Relaxed surfaces of TaC (Fm-3m)

Miller indices refer to the conventional cell with roughly a = 4.5 Å. A slab's termination, or an adsorbate's site, needn't be the most stable one. Unless it was free, the lattice is the bulk crystal's, which may come from another functional.

A (100) slab with OH added as an adsorbate (C16HOTa16), relaxed in RPBE with the first 16 atoms held:
34
Lattice="6.3569 0 0 0 6.3569 0 0 0 21.6425" pbc="T T F"
C 1.589 1.589 6.142
C 4.768 1.589 6.142
C 1.589 4.768 6.142
C 4.768 4.768 6.142
Ta 0 0 6.343
Ta 3.178 0 6.343
Ta 0 3.178 6.343
Ta 3.178 3.178 6.343
C 0 0 8.4
C 3.178 0 8.4
C 0 3.178 8.4
C 3.178 3.178 8.4
Ta 1.589 1.589 8.525
Ta 4.768 1.589 8.525
Ta 1.589 4.768 8.525
Ta 4.768 4.768 8.525
Ta 0.048 0.048 10.631
Ta 3.126 0.052 10.633
Ta 0.053 3.125 10.639
Ta 3.131 3.13 10.631
C 4.768 1.589 10.74
C 1.589 4.767 10.74
C 4.768 4.767 10.724
C 1.59 1.588 10.786
Ta 4.765 1.589 12.803
Ta 1.59 4.77 12.803
Ta 4.766 4.769 12.754
C 3.191 3.192 12.969
C 6.347 3.188 12.989
C 6.343 6.344 12.969
C 3.185 6.35 12.985
Ta 1.589 1.588 13.152
O 1.599 1.578 15.113
H 1.016 2.133 15.648
